Relaxed crystal structures

La4Ge2N (I4/mmm), relaxed in r2SCAN:
{"group": "I4/mmm", "cell": {"a": 4.901, "c": 16.167}, "sites": [["La", "4c", 0, 0.5, 0], ["La", "4e", 0, 0, 0.1732], ["Ge", "4e", 0, 0, 0.3631], ["N", "2a", 0, 0, 0]]}

YRu4Ge2 (P42/mnm), relaxed in r2SCAN:
{"group": "P4_2/mnm", "cell": {"a": 7.565, "c": 3.919}, "sites": [["Y", "2b", 0, 0, 0.5], ["Ru", "8i", 0.0806, 0.3467, 0], ["Ge", "4g", 0.2159, 0.7841, 0]]}

YTc4Ge2 (P42/mnm), relaxed in r2SCAN:
{"group": "P4_2/mnm", "cell": {"a": 7.369, "c": 4.209}, "sites": [["Y", "2b", 0, 0, 0.5], ["Tc", "8i", 0.0959, 0.3509, 0], ["Ge", "4g", 0.2073, 0.7927, 0]]}

YMo4Ge2 (Pnnm), relaxed in PBEsol:
{"group": "Pnnm", "cell": {"a": 6.944, "b": 7.978, "c": 4.388}, "sites": [["Y", "2b", 0, 0, 0.5], ["Mo", "4g", 0.0649, 0.3512, 0], ["Mo", "4g", 0.356, 0.1317, 0], ["Ge", "4g", 0.2435, 0.8221, 0]]}

ThMo4Ge2 (Pnnm), relaxed in r2SCAN:
{"group": "Pnnm", "cell": {"a": 6.96, "b": 8.216, "c": 4.441}, "sites": [["Th", "2b", 0, 0, 0.5], ["Mo", "4g", 0.0626, 0.352, 0], ["Mo", "4g", 0.3506, 0.1241, 0], ["Ge", "4g", 0.2466, 0.8198, 0]]}

ThTc4Ge2 (Pnnm), relaxed in r2SCAN:
{"group": "Pnnm", "cell": {"a": 7.272, "b": 7.889, "c": 4.148}, "sites": [["Th", "2b", 0, 0, 0.5], ["Tc", "4g", 0.0701, 0.3489, 0], ["Tc", "4g", 0.3526, 0.1033, 0], ["Ge", "4g", 0.2288, 0.8048, 0]]}

LaRe4Ge2 (Pnnm), relaxed in PBEsol:
{"group": "Pnnm", "cell": {"a": 7.3, "b": 7.783, "c": 4.178}, "sites": [["La", "2b", 0, 0, 0.5], ["Re", "4g", 0.0768, 0.346, 0], ["Re", "4g", 0.3518, 0.1053, 0], ["Ge", "4g", 0.2228, 0.8054, 0]]}

ThRu4Ge2 (P42/mnm), relaxed in r2SCAN:
{"group": "P4_2/mnm", "cell": {"a": 7.686, "c": 3.924}, "sites": [["Th", "2b", 0, 0, 0.5], ["Ru", "8i", 0.0773, 0.3474, 0], ["Ge", "4g", 0.2204, 0.7796, 0]]}

HfRu4Ge2 (P42/mnm), relaxed in r2SCAN:
{"group": "P4_2/mnm", "cell": {"a": 7.432, "c": 3.891}, "sites": [["Hf", "2b", 0, 0, 0.5], ["Ru", "8i", 0.0811, 0.3441, 0], ["Ge", "4g", 0.2169, 0.7831, 0]]}

ZrTc4Ge2 (P42/mnm), relaxed in PBEsol:
{"group": "P4_2/mnm", "cell": {"a": 7.264, "c": 4.122}, "sites": [["Zr", "2a", 0, 0, 0], ["Tc", "8i", 0.147, 0.5971, 0], ["Ge", "4f", 0.2962, 0.2962, 0]]}

Ba4CaGe2 (C2/c), relaxed in PBEsol:
{"group": "C2/c", "cell": {"a": 18.155, "b": 7.564, "c": 7.782, "beta": 95.73}, "sites": [["Ba", "8f", 0.0869, 0.1326, 0.4505], ["Ba", "8f", 0.2184, 0.5534, 0.306], ["Ca", "4e", 0, 0.5403, 0.25], ["Ge", "8f", 0.0987, 0.2911, 0.0494]]}

ScTc4Ge2 (Pnnm), relaxed in PBEsol:
{"group": "Pnnm", "cell": {"a": 7.129, "b": 7.239, "c": 4.209}, "sites": [["Sc", "2b", 0, 0, 0.5], ["Tc", "4g", 0.1015, 0.3534, 0], ["Tc", "4g", 0.3546, 0.1052, 0], ["Ge", "4g", 0.2042, 0.8006, 0]]}

ZrTc4Ge2 (P42/mnm), relaxed in r2SCAN:
{"group": "P4_2/mnm", "cell": {"a": 7.295, "c": 4.149}, "sites": [["Zr", "2a", 0, 0, 0], ["Tc", "8i", 0.1475, 0.5966, 0], ["Ge", "4f", 0.2958, 0.2958, 0]]}

NbTc4Ge2 (P42/mnm), relaxed in r2SCAN:
{"group": "P4_2/mnm", "cell": {"a": 7.231, "c": 4.12}, "sites": [["Nb", "2a", 0, 0, 0], ["Tc", "8i", 0.146, 0.5993, 0], ["Ge", "4f", 0.3016, 0.3016, 0]]}

ZrRe4Ge2 (P42/mnm), relaxed in r2SCAN:
{"group": "P4_2/mnm", "cell": {"a": 7.361, "c": 4.15}, "sites": [["Zr", "2a", 0, 0, 0], ["Re", "8i", 0.1509, 0.5952, 0], ["Ge", "4f", 0.2946, 0.2946, 0]]}

ZrTc4Ge2 (Cmmm), relaxed in r2SCAN:
{"group": "Cmmm", "cell": {"a": 4.008, "b": 14.27, "c": 3.953}, "sites": [["Zr", "2a", 0, 0, 0], ["Tc", "4i", 0, 0.3051, 0], ["Tc", "4j", 0, 0.1883, 0.5], ["Ge", "4j", 0, 0.4162, 0.5]]}

ZrTc4Ge2 (R-3m), relaxed in r2SCAN:
{"group": "R-3m", "cell": {"a": 4.283, "c": 21.121}, "sites": [["Zr", "3a", 0, 0, 0], ["Tc", "6c", 0, 0, 0.1394], ["Tc", "6c", 0, 0, 0.4397], ["Ge", "6c", 0, 0, 0.2652]]}

ZrTc4Ge2 (C2/m), relaxed in r2SCAN:
{"group": "C2/m", "cell": {"a": 8.289, "b": 4.024, "c": 6.779, "beta": 100.27}, "sites": [["Zr", "2a", 0, 0, 0], ["Tc", "4i", 0.1311, 0, 0.4211], ["Tc", "4i", 0.4196, 0, 0.3181], ["Ge", "4i", 0.2862, 0, 0.7899]]}
